Relaxed structures: amorphous Co60Hf20Ti10W10

A learned potential made each cell by melting and quenching, and DFT then relaxed it at 0 K.

A cell of the glass, with its volume free (Co60Hf20Ti10W10), relaxed in r2SCAN:
100
Lattice="11.1174 0 0 0 11.1174 0 0 0 11.1174" pbc="T T T"
Co 1.623 6.943 0.067
Co 2.219 4.373 0.154
Co 1.145 9.281 0.264
Hf 5.923 7.209 0.457
Co 3.572 8.416 0.518
Co 0.643 0.5 0.603
Co 4.781 4.566 0.735
Co 9.999 9.834 0.779
Co 8.811 3.126 0.99
Co 8.467 7.553 1.022
Co 7.172 0.866 1.125
Co 5.576 9.917 1.187
Hf 0.175 2.996 1.379
Co 4.825 2.139 1.473
Co 6.966 5.066 1.477
Co 10.762 7.497 1.459
Hf 3.122 10.747 1.585
Co 3.337 6.202 1.652
Co 1.063 5.46 2.054
Hf 9.507 0.737 2.285
W 2.979 3.562 2.41
W 1.837 8.104 2.439
Hf 9.372 5.322 2.459
Co 0.689 10.276 2.501
Ti 7.062 2.888 2.652
Hf 7.657 9.393 2.73
Co 1.431 1.361 2.818
Co 5.105 5.348 2.898
W 5.52 0.348 3.103
Co 6.929 6.95 3.113
Hf 4.736 8.393 3.158
Co 10.145 8.89 3.276
Co 9.324 2.989 3.607
Co 3.528 1.541 3.776
Co 5.034 3.314 4.007
Co 2.69 5.264 4.015
Co 2.881 10.168 3.985
Co 7.763 0.882 4.136
W 0.374 6.509 4.17
Co 10.902 0.404 4.339
Hf 0.641 3.499 4.317
Co 7.167 4.909 4.257
Co 2.733 7.61 4.578
W 8.873 7.285 4.653
Ti 0.701 9.259 5.095
Co 6.397 10.304 5.062
Co 7.602 2.861 5.323
Hf 4.689 6.115 5.436
W 1.937 0.791 5.463
W 9.472 4.738 5.491
Co 6.592 8.069 5.457
Ti 8.911 10.014 5.502
Ti 9.771 1.939 5.831
Ti 5.349 1.129 5.924
Hf 3.137 3.474 5.938
Hf 3.993 9.27 6.125
Co 5.782 3.77 6.152
Co 1.313 5.371 6.231
Co 1.806 7.762 6.655
Co 7.903 0.816 6.812
Ti 10.525 6.913 6.82
Co 10.718 11.045 6.768
Hf 7.347 6.015 6.899
Co 0.876 1.967 7.265
Co 8.683 8.242 7.34
Co 1.976 10.377 7.333
W 10.858 4.04 7.63
Co 3.217 6.099 7.629
Co 0.006 8.971 7.73
Hf 6.666 9.845 7.699
Ti 7.925 3.233 7.773
W 4.928 4.37 8.148
Co 5.738 1.903 8.237
Co 4.397 10.592 8.229
Hf 3.132 1.557 8.287
Co 9.781 1.628 8.334
W 5.226 7.363 8.251
Co 9.106 10.332 8.477
Co 9.2 5.659 8.618
Co 0.961 6.304 8.602
Co 2.122 4.049 8.674
Hf 2.469 8.49 9.085
Co 7.677 1.051 9.339
Co 7.571 7.656 9.343
Hf 0.427 11.062 9.306
Co 6.441 5.523 9.528
Co 0.511 2.598 9.792
Co 9.225 3.392 9.812
Hf 10.254 8.006 9.917
Co 5.051 9.134 9.945
Co 4.207 3.2 10.091
Ti 3.57 5.924 10.068
Co 2.827 10.789 10.168
Ti 5.153 0.602 10.439
Hf 11.022 5.151 10.572
Hf 6.707 3.12 10.683
Hf 7.686 9.869 10.725
Co 9.582 1.123 10.752
Co 8.472 5.575 10.877
Ti 2.536 1.973 11.101

A cell of the glass, with its volume free (Co60Hf20Ti10W10), relaxed in r2SCAN:
100
Lattice="11.1361 0 0 0 11.1361 0 0 0 11.1361" pbc="T T T"
Co 9.273 6.765 0.051
Co 2.59 4.938 0.324
Ti 0.198 8 0.307
Co 8.834 0.326 0.419
Co 4.656 0.513 0.452
W 11.111 10.578 0.54
Hf 9.65 4.067 0.713
Co 3.041 7.48 0.719
Co 2.331 0.705 0.847
Co 0.49 5.588 0.905
Co 10.956 1.777 1.037
Hf 4.986 9.097 1.074
Co 6.585 3.846 1.345
W 7.276 6.11 1.44
Hf 8.366 8.936 1.679
Co 2.042 9.54 1.699
Co 8.418 2.148 1.83
Co 4.616 2.249 1.902
Hf 1.971 3.026 1.945
Hf 6.68 0.39 2.326
Hf 4.146 5.267 2.419
W 9.768 6.589 2.471
Co 9.617 0.1 2.685
Co 10.821 9.157 2.732
Hf 1.513 6.947 2.755
Co 0.966 0.468 2.871
Co 5.724 7.214 2.876
W 3.714 0.03 3.021
Co 8.573 4.156 3.049
Co 3.681 8.327 3.233
Co 10.425 2.282 3.28
Co 6.433 2.77 3.472
W 11.116 4.558 3.496
Co 5.889 9.528 3.576
Co 7.847 7.434 3.899
Ti 6.633 5.167 4.032
W 1.546 9.601 4.13
Co 1.395 2.439 4.411
Ti 4.078 2.831 4.415
W 8.359 1.673 4.508
Co 2.467 4.734 4.508
Hf 8.369 9.817 4.663
Co 9.236 5.719 4.794
Co 4.537 5.856 4.987
Ti 10.695 7.709 5.037
Co 3.984 9.58 5.289
Hf 5.769 0.369 5.374
W 2.661 0.57 5.367
Hf 10.854 0.571 5.443
Ti 5.841 7.927 5.365
Co 8.115 3.826 5.463
Hf 2.59 7.413 5.48
Co 10.453 3.318 5.747
Co 0.571 5.502 5.666
Co 6.124 2.816 6.07
Co 8.245 7.455 6.301
Co 8.332 0.291 6.59
Ti 1.863 2.981 6.646
Co 4.229 4.2 6.578
Co 1.018 9.654 6.558
Hf 6.56 5.313 6.895
Co 9.837 9.103 6.85
Co 4.022 1.864 6.989
Ti 9.636 5.341 7.126
Co 2.587 5.657 7.158
Co 4.481 7.468 7.27
Co 0.43 7.125 7.443
Ti 4.01 10.285 7.552
Co 1.736 0.401 7.8
Hf 8.269 2.535 7.767
Hf 7.041 9.478 7.757
Co 10.972 2.325 7.912
Co 2.41 8.45 7.882
Co 6.028 0.96 7.992
Co 0.716 4.633 8.011
Co 5.56 3.27 8.492
Co 6.58 7.127 8.576
Hf 10.221 10.954 8.577
Co 4.677 5.584 8.703
Co 3.059 3.91 8.791
Ti 9.134 7.58 8.782
Co 0.305 8.73 9.123
Co 7.869 0.236 9.258
Co 9.74 4.069 9.257
Co 4.598 8.336 9.447
Hf 3.52 1.534 9.477
Hf 2.297 6.566 9.576
Co 10.806 6.025 9.659
Co 5.309 10.572 9.659
Hf 7.377 4.982 9.823
Co 0.934 1.07 9.964
Co 9.701 1.931 10.143
W 1.03 3.451 10.191
Hf 2.45 9.773 10.203
Co 9.175 9.348 10.371
Hf 6.796 1.949 10.645
Co 7.161 7.9 10.614
Ti 4.63 3.829 10.867
W 5.109 6.415 11.033
Co 6.972 10.208 11.071

A cell of the glass, with its volume free (Co60Hf20Ti10W10), relaxed in r2SCAN:
100
Lattice="11.1219 0 0 0 11.1219 0 0 0 11.1219" pbc="T T T"
W 4.763 5.005 0.006
Co 8.137 1.686 0.156
Hf 1.214 6.483 0.177
Co 9.762 6.17 0.437
Co 2.074 3.891 0.628
Hf 3.96 9.514 0.643
Co 9.575 10.503 0.606
Ti 7.27 6.16 0.704
Co 5.142 1.112 0.939
W 0.478 9.156 1.02
W 2.593 1.517 1.209
Co 6.394 8.696 1.336
Co 9.389 3.746 1.43
Ti 7.229 10.922 1.436
Co 4.929 6.986 1.48
Co 4.393 3.34 1.594
W 8.842 8.248 1.659
Co 3.038 5.663 1.93
Co 0.574 0.208 2.004
Hf 7.004 3.08 2.084
Co 2.38 7.904 2.094
W 9.451 1.302 2.196
Co 0.422 2.576 2.275
Ti 0.134 4.949 2.418
Co 8.853 5.68 2.634
Co 3.03 10.651 2.622
Co 10.958 7.418 2.752
Co 6.813 6.971 3.009
Co 5.337 10.452 2.957
W 2.567 3.581 3.07
Co 9.873 9.944 3.121
Ti 4.693 1.656 3.445
Co 7.348 9.339 3.526
Hf 5.004 5.133 3.601
Hf 4.266 8.293 3.721
W 1.271 9.476 3.724
Co 7.987 0.788 3.887
Co 9.493 3.275 3.914
Co 2.053 1.312 3.987
Co 8.877 7.577 4.149
Hf 1.988 6.272 4.392
Ti 10.831 1.133 4.539
Co 0.718 3.635 4.594
Co 10.4 5.787 4.585
Co 6.438 2.75 4.716
Hf 7.79 4.95 4.917
Co 10.999 8.101 5.101
Co 3.432 3.622 5.241
Ti 6.563 7.791 5.308
Ti 3.326 10.704 5.293
Hf 6.225 10.907 5.359
Hf 9.141 9.892 5.622
Co 4.327 6.403 5.893
Co 2.353 8.454 5.869
Co 0.779 10.629 5.948
Co 4.282 1.577 5.987
Ti 8.506 2 6.01
W 10.331 4.176 6.436
Hf 1.619 2.198 6.623
Co 0.543 6.307 6.608
Hf 5.453 4.111 6.796
Hf 8.914 6.96 6.792
Co 4.56 8.83 6.762
Co 2.264 4.778 6.857
Co 6.404 1.847 7.231
Co 7.873 0.006 7.431
Co 6.314 6.521 7.36
Hf 0.23 8.664 7.643
Co 6.864 8.952 7.634
W 10.453 0.555 7.733
Co 8.124 4.444 7.665
W 5.22 11.049 7.987
Co 3.849 2.374 8.141
Hf 2.85 7.071 8.092
Hf 2.286 10.721 8.153
Co 9.041 9.102 8.371
Co 8.633 2.109 8.545
Co 10.777 3.051 8.514
Co 4.226 4.999 8.798
Hf 10.698 5.879 8.884
Ti 1.972 4.134 9.173
Co 3.881 9.241 9.248
Co 1.774 1.722 9.391
Co 6.535 5.135 9.424
Co 8.244 6.825 9.351
Hf 6.1 2.391 9.715
Hf 5.676 7.651 9.718
Co 11.007 10.368 9.657
Ti 8.325 11.031 9.679
Co 1.619 8.581 9.891
Co 3.925 0.586 10.033
Hf 8.655 4.029 10.21
Co 10.126 8.238 10.339
Co 3.689 2.863 10.436
Co 5.952 10.441 10.376
Co 7.868 8.801 10.624
Co 3.47 7.04 10.739
Hf 10.799 1.645 10.785
Co 0.044 4.218 10.902
Co 1.804 10.854 10.915

A cell of the glass, with its volume free (Co60Hf20Ti10W10), relaxed in r2SCAN:
100
Lattice="11.1295 0 0 0 11.1295 0 0 0 11.1295" pbc="T T T"
Hf 4.492 2.084 0.017
Hf 9.452 5.166 0.21
Co 5.364 10.554 0.242
Co 2.696 6.481 0.269
Co 8.891 8.168 0.285
Co 8.681 2.377 0.449
Ti 4.988 5.454 0.701
W 6.475 8.542 0.924
Co 10.817 9.392 0.915
Co 9.895 0.581 1.003
W 2.978 10.747 1.032
Co 2.6 4.077 1.257
Co 4.034 8.328 1.382
Co 6.225 2.849 1.547
Hf 11.114 2.843 1.604
Hf 7.276 0.443 1.71
Co 0.877 5.705 1.651
Co 7.639 6.291 1.754
Ti 1.702 8.271 1.892
Co 0.728 0.077 2.098
Co 4.628 0.987 2.279
Co 2.333 1.829 2.283
Ti 9.938 7.517 2.496
Co 3.396 6.011 2.639
Hf 8.195 3.554 2.746
Co 9.421 10.079 2.779
W 4.293 3.396 2.894
Co 5.998 5.069 2.885
Co 5.621 7.3 2.907
Co 10.186 5.253 2.97
Co 7.64 8.613 3.071
Co 9.33 1.268 3.291
Hf 5.205 9.899 3.272
Co 2.673 10.595 3.483
Co 1.11 6.883 3.678
Co 6.373 1.566 3.916
Hf 1.6 4.212 3.883
Co 3.341 8.016 3.927
Hf 0.449 9.437 4.186
Co 7.614 10.645 4.419
Hf 0.492 1.46 4.528
Hf 7.887 6.16 4.503
Ti 3.759 1.165 4.637
Co 10.237 3.679 4.552
Co 6.158 3.702 4.778
Ti 4.923 6.087 4.924
Co 9.079 8.543 4.916
Co 3.786 3.691 5.231
Co 2.652 5.995 5.266
Co 6.126 8.352 5.28
Co 9.773 10.857 5.309
Ti 10.879 6.43 5.5
Hf 8.398 2.014 5.652
W 3.569 9.644 5.692
Co 1.664 8.048 5.905
Co 5.794 11.032 5.877
Co 2.409 2.235 6.247
Co 1.39 10.941 6.172
Co 9.471 4.47 6.535
Ti 5.468 2.263 6.734
Co 7.137 4.459 6.71
Co 10.556 8.971 6.703
Co 8.874 6.866 6.754
Co 11.031 2.803 7.02
Hf 1.897 4.561 7.112
Co 4.554 4.877 7.111
Hf 7.856 9.58 7.063
Co 3.588 0.367 7.244
Ti 3.415 7.156 7.323
Co 5.006 9.11 7.486
Hf 6.357 6.878 7.554
Hf 10.406 0.302 7.766
Co 7.769 0.783 7.809
Co 0.347 7.257 7.915
Hf 1.815 9.583 8.213
W 1.662 1.626 8.462
Co 3.963 2.454 8.592
Ti 10.662 5.107 8.616
Co 8.19 5.266 8.695
Hf 5.613 0.052 8.833
Hf 8.644 2.83 8.782
W 5.865 4.143 9.031
W 9.098 7.551 9.048
Co 2.042 6.63 9.194
Co 4.464 6.019 9.387
Co 10.69 9.292 9.469
Co 6.873 8.929 9.558
Co 3.165 0.093 9.777
Ti 2.99 4.313 9.845
Co 10.913 2.596 9.901
Hf 4.322 8.473 9.952
Hf 8.593 10.701 10.155
Co 6.828 1.761 10.326
W 6.958 6.575 10.389
W 0.609 0.136 10.541
Co 0.79 4.588 10.683
Co 1.861 8.968 10.687
W 0.192 7.207 10.781
Co 1.979 2.193 10.976
Co 7.181 4.169 11.013
